Relaxed structures: Fm-3m Cu(111) on Fm-3m Ir(110)

11 cells of Cu(111) on 6 of Ir(110), with [2-31] along [1-1-1]; the film is strained by +4.7% and −1.9% in the plane and −0.6% along its normal. The learned potential PET-MAD placed the film on the substrate, for up to three pairs of terminations. DFT then relaxed up to 6 Å on each side of the interface, with the rest of the substrate held and the rest of the film rigid, and the same atoms of each slab alone.

The interface (Cu66Ir54), relaxed in r2SCAN+rVV10:
120
Lattice="5.4201 3.8326 0 -5.4201 7.6652 0 0 0 35.84" pbc="T T F"
Ir -2.705 3.831 6.532
Ir 0.005 3.831 6.532
Ir 2.715 3.831 6.532
Ir -5.415 7.664 6.532
Ir -2.705 7.664 6.532
Ir 0.005 7.664 6.532
Ir -1.351 1.916 7.731
Ir 1.359 1.916 7.731
Ir -4.061 5.748 7.731
Ir -1.351 5.748 7.731
Ir 1.359 5.748 7.731
Ir -1.351 9.581 7.731
Ir -2.708 3.832 9.13
Ir 0.002 3.832 9.13
Ir 2.712 3.832 9.13
Ir -5.418 7.665 9.13
Ir -2.708 7.665 9.13
Ir 0.002 7.665 9.13
Ir -1.355 1.916 10.509
Ir 1.355 1.916 10.509
Ir -4.065 5.748 10.509
Ir -1.355 5.748 10.509
Ir 1.355 5.748 10.509
Ir -1.355 9.581 10.509
Ir 0 0 11.83
Ir -2.71 3.833 11.83
Ir 0 3.833 11.83
Ir 2.71 3.833 11.83
Ir -2.71 7.665 11.83
Ir 0 7.665 11.83
Ir 1.355 1.914 13.181
Ir 1.356 5.747 13.18
Ir 4.064 5.746 13.182
Ir -4.062 5.751 13.182
Ir -1.353 5.751 13.181
Ir -1.353 9.582 13.181
Ir -2.709 3.834 14.55
Ir 0.003 3.83 14.545
Ir 2.708 3.835 14.547
Ir -2.702 7.661 14.549
Ir 0.001 7.665 14.549
Ir 0 0 14.552
Ir 1.353 1.894 15.911
Ir 1.359 5.745 15.919
Ir 4.069 5.731 15.913
Ir -4.064 5.769 15.914
Ir -1.355 5.753 15.924
Ir -1.348 9.597 15.91
Ir -2.699 3.831 17.18
Ir -0.043 3.822 17.187
Ir 2.651 3.794 17.195
Ir 5.416 3.83 17.206
Ir -2.655 7.697 17.195
Ir 0.056 7.682 17.198
Cu 1.389 5.908 18.697
Cu -1.348 5.447 18.787
Cu -2.681 9.535 19.077
Cu -1.522 2.927 19.21
Cu -0.286 10.102 19.245
Cu 0.369 1.23 19.311
Cu 1.561 8.38 19.266
Cu 0.994 3.609 19.369
Cu 3.449 4.345 19.389
Cu -3.389 7.001 19.38
Cu -0.979 7.758 19.386
Cu -0.032 6.369 21.12
Cu -0.575 4.005 21.226
Cu -2.523 5.671 21.192
Cu 2.385 7.088 21.198
Cu -1.062 1.587 21.34
Cu 1.384 2.236 21.329
Cu 3.791 2.896 21.306
Cu 1.913 4.708 21.29
Cu -4.656 7.451 21.343
Cu -2.211 8.157 21.337
Cu 0.327 8.832 21.301
Cu -0.047 2.645 23.321
Cu 2.41 3.328 23.323
Cu 4.852 4.017 23.335
Cu -2.01 4.361 23.268
Cu 0.445 5.073 23.268
Cu 2.905 5.775 23.309
Cu -3.959 6.09 23.279
Cu -1.491 6.785 23.253
Cu 0.955 7.485 23.267
Cu -3.526 8.541 23.339
Cu -1.038 9.234 23.316
Cu 0.514 1.267 25.326
Cu -1.457 3.009 25.326
Cu 1.007 3.706 25.326
Cu 3.47 4.402 25.326
Cu -0.964 5.448 25.326
Cu 1.5 6.145 25.326
Cu -2.935 7.19 25.326
Cu -0.471 7.887 25.326
Cu 1.992 8.584 25.326
Cu -2.442 9.629 25.326
Cu 0.021 10.326 25.326
Cu -0.895 1.645 27.343
Cu 1.569 2.342 27.343
Cu 4.033 3.038 27.343
Cu -0.402 4.084 27.343
Cu 2.062 4.78 27.343
Cu -2.373 5.826 27.343
Cu 0.091 6.523 27.343
Cu 2.555 7.219 27.343
Cu -4.344 7.568 27.343
Cu -1.88 8.265 27.343
Cu 0.584 8.961 27.343
Cu 0.16 2.719 29.349
Cu 2.624 3.416 29.349
Cu 5.088 4.113 29.349
Cu -1.81 4.461 29.349
Cu 0.653 5.158 29.349
Cu 3.117 5.855 29.349
Cu -3.781 6.203 29.349
Cu -1.318 6.9 29.349
Cu 1.146 7.597 29.349
Cu -3.289 8.642 29.349
Cu -0.825 9.339 29.349

The strained slab of Fm-3m Cu(111) alone (Cu66), relaxed in r2SCAN+rVV10:
66
Lattice="5.4201 3.8326 0 -5.4201 7.6652 0 0 0 24" pbc="T T F"
Cu 0.306 1.157 6.973
Cu -1.657 2.895 6.972
Cu 0.805 3.594 6.971
Cu 3.268 4.29 6.974
Cu -1.167 5.335 6.973
Cu 1.298 6.033 6.974
Cu -3.139 7.077 6.973
Cu -0.673 7.774 6.973
Cu 1.792 8.471 6.972
Cu -2.65 9.518 6.974
Cu -0.182 10.214 6.973
Cu 1.364 2.233 8.979
Cu 3.829 2.928 8.978
Cu -0.606 3.974 8.977
Cu 1.858 4.671 8.978
Cu 4.32 5.369 8.978
Cu -2.576 5.717 8.977
Cu -0.113 6.413 8.977
Cu 2.351 7.111 8.977
Cu -4.548 7.461 8.976
Cu -2.084 8.156 8.977
Cu 0.381 8.853 8.976
Cu -0.045 2.617 10.992
Cu 2.42 3.313 10.992
Cu 4.883 4.01 10.991
Cu -2.015 4.358 10.991
Cu 0.448 5.056 10.991
Cu 2.912 5.751 10.992
Cu -3.986 6.101 10.99
Cu -1.522 6.796 10.991
Cu 0.941 7.494 10.991
Cu -3.493 8.539 10.991
Cu -1.028 9.235 10.991
Cu 0.515 1.257 13.005
Cu -1.456 2.999 13.005
Cu 1.008 3.696 13.005
Cu 3.472 4.393 13.005
Cu -0.963 5.438 13.005
Cu 1.501 6.135 13.005
Cu -2.934 7.18 13.005
Cu -0.47 7.877 13.005
Cu 1.994 8.574 13.005
Cu -2.441 9.619 13.005
Cu 0.023 10.316 13.005
Cu -0.893 1.635 15.023
Cu 1.57 2.332 15.023
Cu 4.034 3.029 15.023
Cu -0.401 4.074 15.023
Cu 2.063 4.771 15.023
Cu -2.372 5.816 15.023
Cu 0.092 6.513 15.023
Cu 2.556 7.21 15.023
Cu -4.342 7.558 15.023
Cu -1.879 8.255 15.023
Cu 0.585 8.952 15.023
Cu 0.162 2.709 17.029
Cu 2.625 3.406 17.029
Cu 5.089 4.103 17.029
Cu -1.809 4.452 17.029
Cu 0.655 5.148 17.029
Cu 3.118 5.845 17.029
Cu -3.78 6.194 17.029
Cu -1.317 6.891 17.029
Cu 1.147 7.587 17.029
Cu -3.287 8.633 17.029
Cu -0.824 9.329 17.029
